Relaxed structures: P63/mmc Ti2AlN(0001) on Fd-3m ZnRh2O4(111)

8 cells of Ti2AlN(0001) on 2 of ZnRh2O4(111), with [11-20] along [1-10]; the film is strained by +1.1% and +1.1% in the plane and −0.5% along its normal. The learned potential PET-MAD placed the film on the substrate, for up to three pairs of terminations. DFT then relaxed up to 6 Å on each side of the interface, with the rest of the substrate held and the rest of the film rigid, and the same atoms of each slab alone.

The interface (16 Al, 16 N, 80 O, 40 Rh, 32 Ti and 20 Zn atoms), relaxed in r2SCAN+rVV10:
204
Lattice="-3.0072 5.2085 0 -9.0215 -5.2085 0 0 0 50.4" pbc="T T F"
Rh -3.06 5.176 6.798
Zn -8.978 -1.714 7.942
Zn -6.087 3.428 8.012
O -9.037 -3.63 8.059
O -10.666 -0.806 8.059
O -4.386 4.411 8.093
O -7.41 -0.807 8.183
O -4.621 -0.787 8.186
O -5.997 1.598 8.189
O -9.022 1.732 8.271
O -3.004 1.735 8.27
Rh -6.011 -1.728 9.26
Rh -10.523 0.867 9.264
Rh -7.507 0.865 9.261
Rh -4.516 0.862 9.27
Rh -1.513 0.866 9.281
Rh -3.011 3.463 9.278
O -6.012 -0.001 10.393
O -3.01 5.205 10.387
O -7.411 -2.695 10.454
O -4.623 -2.669 10.465
O -9.046 0.136 10.455
O -2.985 0.137 10.471
O -1.628 2.533 10.455
O -4.379 2.554 10.47
Zn -9.013 -1.734 11.134
Zn -6.02 3.466 11.132
Rh -9.018 1.737 11.725
Rh -3.01 1.734 11.736
Zn -6.014 0 12.348
Zn 0 0 12.348
O -7.402 -4.273 13.009
O -6.014 -1.87 13.009
O -7.634 0.935 13.009
O -4.395 0.935 13.009
O -1.62 0.935 13.009
O -3.007 3.338 13.009
O -9.021 -1.736 13.104
O -3.007 -1.736 13.104
Rh -7.518 -2.604 14.189
Rh -4.511 -2.604 14.189
Rh -9.021 0 14.189
Rh -3.007 0 14.189
Rh -4.511 2.604 14.189
Rh -1.504 2.604 14.189
O -6.014 -3.472 15.275
O -3.007 1.736 15.275
O -9.021 -3.338 15.37
O -10.409 -0.935 15.37
O -7.634 -0.935 15.37
O -4.395 -0.935 15.37
O -1.62 -0.935 15.37
O -6.014 1.87 15.37
Zn -6.014 0 16.031
Zn 0 0 16.031
Rh -9.021 -1.736 16.645
Rh -3.007 -1.736 16.645
Zn -6.014 -3.472 17.259
Zn -3.007 1.736 17.259
O -10.409 -2.537 17.92
O -7.634 -2.537 17.92
O -4.395 -2.537 17.92
O -9.021 -0.134 17.92
O -3.007 -0.134 17.92
O -4.627 2.671 17.92
O -6.014 0 18.014
O 0 0 18.014
Rh -9.021 -3.472 19.1
Rh -10.525 -0.868 19.1
Rh -7.518 -0.868 19.1
Rh -4.511 -0.868 19.1
Rh -1.504 -0.868 19.1
Rh -6.014 1.736 19.1
O -9.021 -1.736 20.186
O -3.007 -1.736 20.186
O -7.634 -4.407 20.28
O -6.014 -1.602 20.28
O -7.402 0.801 20.28
O -4.627 0.801 20.28
O -1.388 0.801 20.28
O -3.007 3.606 20.28
Zn -6.014 -3.472 20.942
Zn -3.007 1.736 20.942
Rh -6.014 0 21.555
Rh 0 0 21.555
Zn -9.021 -1.736 22.169
Zn -3.007 -1.736 22.169
O -9.021 -3.606 22.83
O -10.641 -0.801 22.83
O -7.402 -0.801 22.83
O -4.627 -0.801 22.83
O -1.388 -0.801 22.83
O -6.014 1.602 22.83
O -6.014 -3.472 22.925
O -3.007 1.736 22.925
Rh -7.518 -4.34 24.011
Rh -6.014 -1.736 24.011
Rh -7.518 0.868 24.011
Rh -4.511 0.868 24.011
Rh -1.504 0.868 24.011
Rh -3.007 3.472 24.011
O -6.014 0 25.096
O 0 0 25.096
O -7.402 -2.671 25.191
O -4.627 -2.671 25.191
O -9.021 0.134 25.191
O -3.007 0.134 25.191
O -4.395 2.537 25.191
O -1.62 2.537 25.191
Zn -9.025 -1.738 25.739
Zn -3.005 -1.734 25.903
Rh -5.986 -3.454 26.446
Rh -3.06 1.707 26.478
Zn -5.988 0.019 27.071
Zn -0.055 -0.028 27.072
O -7.421 -4.276 27.616
O -5.932 -1.854 27.746
O -9.048 -1.744 27.695
O -1.718 0.811 27.735
O -7.58 1.008 27.75
O -3.17 3.32 27.73
O -4.401 0.937 27.839
O -3.031 -1.743 27.966
Rh -1.586 2.564 28.738
Rh -7.537 -2.63 28.769
Rh -9.061 0.01 28.767
Rh -4.514 -2.598 29.04
Rh -3.023 -0.032 29.063
Rh -4.552 2.617 29.061
O -9.074 -3.473 29.664
O -10.567 -0.897 29.653
O -7.659 -0.941 29.86
O -6.087 -3.505 30.1
O -3.006 1.744 30.152
O -1.659 -0.95 30.305
O -4.399 -0.948 30.279
O -6.034 1.889 30.279
Zn -6.103 -0.04 30.351
Zn -8.944 -5.154 30.533
Rh -9.246 -1.843 31.043
Ti -6.126 -3.526 32.152
Ti -2.957 1.78 32.182
Ti -4.576 -0.888 32.295
Ti -1.539 -0.875 32.326
Ti -6.074 1.71 32.294
Ti -7.583 -0.892 32.449
Ti -9.055 -3.517 32.65
Ti -10.595 -0.852 32.656
N -3.063 -1.754 33.433
N -4.558 0.854 33.414
N -6.041 -1.76 33.492
N -7.564 0.878 33.491
N -1.607 0.84 33.563
N -3.098 3.418 33.565
N -7.505 -4.317 33.673
N -9.053 -1.74 33.789
Ti -4.55 -2.613 34.622
Ti -3.083 -0.021 34.629
Ti -4.58 2.57 34.631
Ti -7.501 -2.603 34.743
Ti -9.024 0.036 34.744
Ti -6.04 -0.001 34.651
Ti -0.082 -0.032 34.76
Ti -1.599 2.563 34.761
Al -9.076 -3.489 36.936
Al -6.069 -3.489 36.936
Al -10.58 -0.885 36.936
Al -7.573 -0.885 36.936
Al -4.566 -0.885 36.936
Al -1.559 -0.885 36.936
Al -6.069 1.719 36.936
Al -3.062 1.719 36.936
Ti -7.574 -2.623 39.134
Ti -4.567 -2.623 39.134
Ti -9.077 -0.018 39.134
Ti -6.07 -0.018 39.134
Ti -3.063 -0.018 39.134
Ti -0.056 -0.018 39.134
Ti -4.567 2.586 39.134
Ti -1.559 2.586 39.134
N -7.575 -4.359 40.278
N -9.079 -1.755 40.278
N -6.072 -1.755 40.278
N -3.064 -1.755 40.278
N -7.575 0.85 40.278
N -4.568 0.85 40.278
N -1.561 0.85 40.278
N -3.064 3.454 40.278
Ti -9.079 -3.493 41.441
Ti -6.072 -3.493 41.441
Ti -10.582 -0.888 41.441
Ti -7.575 -0.888 41.441
Ti -4.568 -0.888 41.441
Ti -1.561 -0.888 41.441
Ti -6.072 1.716 41.441
Ti -3.065 1.716 41.441
Al -7.584 -2.629 43.663
Al -4.577 -2.629 43.663
Al -9.087 -0.025 43.663
Al -6.08 -0.025 43.663
Al -3.073 -0.025 43.663
Al -0.066 -0.025 43.663
Al -4.577 2.58 43.663
Al -1.569 2.58 43.663

The strained slab of P63/mmc Ti2AlN(0001) alone (16 Al, 16 N and 32 Ti atoms), relaxed in r2SCAN+rVV10:
64
Lattice="-3.0072 5.2085 0 -9.0215 -5.2085 0 0 0 25.6" pbc="T T F"
Ti -9.084 -3.488 7.183
Ti -6.077 -3.488 7.183
Ti -10.587 -0.883 7.183
Ti -7.58 -0.883 7.183
Ti -4.574 -0.884 7.183
Ti -1.566 -0.884 7.183
Ti -6.077 1.72 7.183
Ti -3.07 1.721 7.183
N -7.579 -4.355 8.297
N -9.082 -1.75 8.297
N -6.075 -1.75 8.297
N -3.068 -1.75 8.297
N -7.579 0.854 8.297
N -4.571 0.854 8.297
N -1.564 0.854 8.297
N -3.068 3.458 8.297
Ti -7.578 -2.618 9.451
Ti -4.57 -2.618 9.451
Ti -9.081 -0.013 9.451
Ti -6.074 -0.013 9.451
Ti -3.067 -0.013 9.451
Ti -0.06 -0.013 9.451
Ti -4.571 2.591 9.451
Ti -1.563 2.591 9.451
Al -9.083 -3.486 11.683
Al -6.076 -3.486 11.683
Al -10.587 -0.882 11.683
Al -7.579 -0.882 11.683
Al -4.572 -0.882 11.683
Al -1.565 -0.882 11.683
Al -6.076 1.722 11.683
Al -3.069 1.722 11.683
Ti -7.58 -2.62 13.88
Ti -4.573 -2.62 13.88
Ti -9.084 -0.015 13.88
Ti -6.077 -0.015 13.88
Ti -3.07 -0.015 13.88
Ti -0.062 -0.015 13.88
Ti -4.573 2.589 13.88
Ti -1.566 2.589 13.88
N -7.582 -4.356 15.024
N -9.085 -1.752 15.024
N -6.078 -1.752 15.024
N -3.071 -1.752 15.024
N -7.582 0.852 15.024
N -4.574 0.852 15.024
N -1.567 0.852 15.024
N -3.071 3.457 15.024
Ti -9.085 -3.49 16.187
Ti -6.078 -3.49 16.187
Ti -10.589 -0.886 16.187
Ti -7.582 -0.886 16.187
Ti -4.575 -0.886 16.187
Ti -1.567 -0.886 16.187
Ti -6.078 1.719 16.187
Ti -3.071 1.719 16.187
Al -7.59 -2.626 18.41
Al -4.583 -2.626 18.41
Al -9.094 -0.022 18.41
Al -6.087 -0.022 18.41
Al -3.079 -0.022 18.41
Al -0.072 -0.022 18.41
Al -4.583 2.582 18.41
Al -1.576 2.582 18.41

The interface (16 Al, 16 N, 80 O, 40 Rh, 32 Ti and 20 Zn atoms), relaxed in r2SCAN+rVV10:
204
Lattice="-3.0072 5.2085 0 -9.0215 -5.2085 0 0 0 50.4" pbc="T T F"
Rh -3.06 5.176 6.997
Zn -8.978 -1.714 8.141
Zn -6.087 3.428 8.211
O -9.037 -3.63 8.258
O -10.666 -0.806 8.258
O -4.386 4.411 8.292
O -7.41 -0.807 8.382
O -4.621 -0.787 8.386
O -5.997 1.598 8.388
O -9.022 1.732 8.47
O -3.004 1.735 8.469
Rh -6.011 -1.728 9.459
Rh -10.523 0.867 9.463
Rh -7.507 0.865 9.46
Rh -4.516 0.862 9.469
Rh -1.513 0.866 9.48
Rh -3.011 3.463 9.477
O -6.012 -0.001 10.592
O -3.01 5.205 10.586
O -7.411 -2.695 10.653
O -4.623 -2.669 10.664
O -9.046 0.136 10.654
O -2.985 0.137 10.67
O -1.628 2.533 10.654
O -4.379 2.554 10.669
Zn -9.013 -1.734 11.333
Zn -6.02 3.466 11.331
Rh -9.018 1.737 11.924
Rh -3.01 1.734 11.935
Zn -6.014 0 12.547
Zn 0 0 12.547
O -7.402 -4.273 13.208
O -6.014 -1.87 13.208
O -7.634 0.935 13.208
O -4.395 0.935 13.208
O -1.62 0.935 13.208
O -3.007 3.338 13.208
O -9.021 -1.736 13.303
O -3.007 -1.736 13.303
Rh -7.518 -2.604 14.388
Rh -4.511 -2.604 14.388
Rh -9.021 0 14.388
Rh -3.007 0 14.388
Rh -4.511 2.604 14.388
Rh -1.504 2.604 14.388
O -6.014 -3.472 15.474
O -3.007 1.736 15.474
O -9.021 -3.338 15.569
O -10.409 -0.935 15.569
O -7.634 -0.935 15.569
O -4.395 -0.935 15.569
O -1.62 -0.935 15.569
O -6.014 1.87 15.569
Zn -6.014 0 16.23
Zn 0 0 16.23
Rh -9.021 -1.736 16.844
Rh -3.007 -1.736 16.844
Zn -6.014 -3.472 17.457
Zn -3.007 1.736 17.457
O -10.409 -2.537 18.119
O -7.634 -2.537 18.119
O -4.395 -2.537 18.119
O -9.021 -0.134 18.119
O -3.007 -0.134 18.119
O -4.627 2.671 18.119
O -6.014 0 18.213
O 0 0 18.213
Rh -9.021 -3.472 19.299
Rh -10.525 -0.868 19.299
Rh -7.518 -0.868 19.299
Rh -4.511 -0.868 19.299
Rh -1.504 -0.868 19.299
Rh -6.014 1.736 19.299
O -9.021 -1.736 20.385
O -3.007 -1.736 20.385
O -7.634 -4.407 20.479
O -6.014 -1.602 20.479
O -7.402 0.801 20.479
O -4.627 0.801 20.479
O -1.388 0.801 20.479
O -3.007 3.606 20.479
Zn -6.014 -3.472 21.14
Zn -3.007 1.736 21.14
Rh -6.014 0 21.754
Rh 0 0 21.754
Zn -9.021 -1.736 22.368
Zn -3.007 -1.736 22.368
O -9.021 -3.606 23.029
O -10.641 -0.801 23.029
O -7.402 -0.801 23.029
O -4.627 -0.801 23.029
O -1.388 -0.801 23.029
O -6.014 1.602 23.029
O -6.014 -3.472 23.124
O -3.007 1.736 23.124
Rh -7.518 -4.34 24.21
Rh -6.014 -1.736 24.21
Rh -7.518 0.868 24.21
Rh -4.511 0.868 24.21
Rh -1.504 0.868 24.21
Rh -3.007 3.472 24.21
O -6.014 0 25.295
O 0 0 25.295
O -7.402 -2.671 25.39
O -4.627 -2.671 25.39
O -9.021 0.134 25.39
O -3.007 0.134 25.39
O -4.395 2.537 25.39
O -1.62 2.537 25.39
Zn -9.024 -1.739 26.037
Zn -3.003 -1.732 26.049
Rh -9.009 1.732 26.665
Rh -3.013 1.735 26.673
Zn -6 -0.007 27.17
Zn -0.005 -0.002 27.275
O -10.389 0.916 27.935
O -1.639 0.933 27.947
O -9.018 -1.76 28.033
O -5.933 -1.832 27.955
O -7.608 0.913 27.959
O -4.41 0.885 27.987
O -3.042 3.336 27.957
O -5.985 3.472 28.058
Rh -10.51 -2.621 29.125
Rh -7.492 -2.619 29.09
Rh -9.01 -0.036 29.14
Rh -2.965 -0.031 29.167
Rh -7.468 2.589 29.154
Rh -4.506 2.6 29.153
Zn -5.931 -0.029 29.751
O -8.973 -3.399 30.07
O -8.973 1.708 30.221
O -7.545 -0.907 30.26
O -3.038 1.714 30.294
O -4.571 4.237 30.327
O -10.363 -0.998 30.372
O -4.371 -0.957 30.368
O -6.009 1.789 30.362
Zn -11.928 0.05 30.757
Al -8.981 1.659 32.114
Al -3.576 1.651 32.071
Al -10.083 -1.211 32.192
Al -4.584 -1 32.224
Al -7.416 -0.873 32.167
Al -6.215 1.646 32.223
Al -4.791 3.962 32.154
Rh -8.348 -3.103 32.327
Al -1.319 1.105 32.532
Ti -2.939 0.009 34.329
Ti -11.932 -0.037 34.383
Ti -8.922 0.015 34.358
Ti -5.925 0.01 34.381
Ti -7.441 2.614 34.368
Ti -4.492 2.591 34.393
Ti -10.479 -2.567 34.493
Ti -7.389 -2.578 34.462
N -10.435 0.873 35.543
N -8.927 -1.72 35.567
N -5.903 -1.711 35.598
N -7.438 0.873 35.565
N -4.442 0.875 35.571
N -1.419 0.868 35.609
N -5.947 3.475 35.562
N -2.965 3.473 35.563
Ti -8.933 -3.472 36.722
Ti -10.443 -0.851 36.735
Ti -4.423 -0.856 36.701
Ti -7.439 -0.85 36.731
Ti -8.932 1.734 36.729
Ti -5.946 1.74 36.721
Ti -2.934 1.745 36.715
Ti -4.433 4.352 36.704
Al -10.444 -2.596 38.938
Al -7.437 -2.596 38.938
Al -11.948 0.008 38.938
Al -8.941 0.008 38.938
Al -5.934 0.008 38.938
Al -2.926 0.008 38.938
Al -7.437 2.612 38.938
Al -4.43 2.612 38.938
Ti -8.938 -3.462 41.16
Ti -10.442 -0.858 41.16
Ti -7.435 -0.858 41.16
Ti -4.428 -0.858 41.16
Ti -8.938 1.746 41.16
Ti -5.931 1.746 41.16
Ti -2.924 1.746 41.16
Ti -4.428 4.351 41.16
N -8.939 -1.725 42.293
N -5.932 -1.725 42.293
N -10.443 0.879 42.293
N -7.436 0.879 42.293
N -4.429 0.879 42.293
N -1.421 0.879 42.293
N -5.932 3.483 42.293
N -2.925 3.483 42.293
Ti -10.438 -2.595 43.432
Ti -7.431 -2.595 43.432
Ti -11.942 0.009 43.432
Ti -8.935 0.009 43.432
Ti -5.928 0.009 43.432
Ti -2.921 0.009 43.432
Ti -7.431 2.613 43.432
Ti -4.424 2.613 43.432

The strained slab of P63/mmc Ti2AlN(0001) alone (16 Al, 16 N and 32 Ti atoms), relaxed in r2SCAN+rVV10:
64
Lattice="-3.0072 5.2085 0 -9.0215 -5.2085 0 0 0 25.6" pbc="T T F"
Al -8.951 -3.485 7.17
Al -10.454 -0.879 7.17
Al -7.447 -0.88 7.17
Al -4.439 -0.88 7.17
Al -8.95 1.724 7.17
Al -5.943 1.724 7.17
Al -2.934 1.724 7.17
Al -4.44 4.329 7.17
Ti -10.45 -2.614 9.377
Ti -7.443 -2.614 9.377
Ti -11.954 -0.009 9.377
Ti -8.946 -0.009 9.377
Ti -5.939 -0.009 9.377
Ti -2.932 -0.009 9.377
Ti -7.443 2.595 9.377
Ti -4.436 2.595 9.377
N -8.949 -1.747 10.553
N -5.942 -1.747 10.552
N -10.453 0.857 10.553
N -7.446 0.857 10.553
N -4.438 0.857 10.552
N -1.431 0.857 10.553
N -5.942 3.461 10.552
N -2.935 3.461 10.553
Ti -8.95 -3.484 11.708
Ti -10.453 -0.88 11.708
Ti -7.446 -0.88 11.708
Ti -4.439 -0.88 11.708
Ti -8.95 1.725 11.708
Ti -5.942 1.725 11.708
Ti -2.935 1.725 11.708
Ti -4.439 4.329 11.708
Al -10.454 -2.616 13.918
Al -7.447 -2.616 13.918
Al -11.958 -0.012 13.918
Al -8.951 -0.012 13.918
Al -5.944 -0.012 13.918
Al -2.937 -0.012 13.918
Al -7.447 2.592 13.918
Al -4.44 2.592 13.918
Ti -8.949 -3.483 16.139
Ti -10.452 -0.878 16.139
Ti -7.445 -0.878 16.139
Ti -4.438 -0.878 16.139
Ti -8.949 1.726 16.139
Ti -5.941 1.726 16.139
Ti -2.934 1.726 16.139
Ti -4.438 4.33 16.139
N -8.95 -1.746 17.272
N -5.942 -1.746 17.272
N -10.453 0.859 17.272
N -7.446 0.859 17.272
N -4.439 0.859 17.272
N -1.432 0.859 17.272
N -5.942 3.463 17.272
N -2.935 3.463 17.272
Ti -10.449 -2.616 18.411
Ti -7.441 -2.616 18.411
Ti -11.952 -0.011 18.411
Ti -8.945 -0.011 18.411
Ti -5.938 -0.011 18.411
Ti -2.931 -0.012 18.411
Ti -7.441 2.593 18.411
Ti -4.434 2.593 18.411
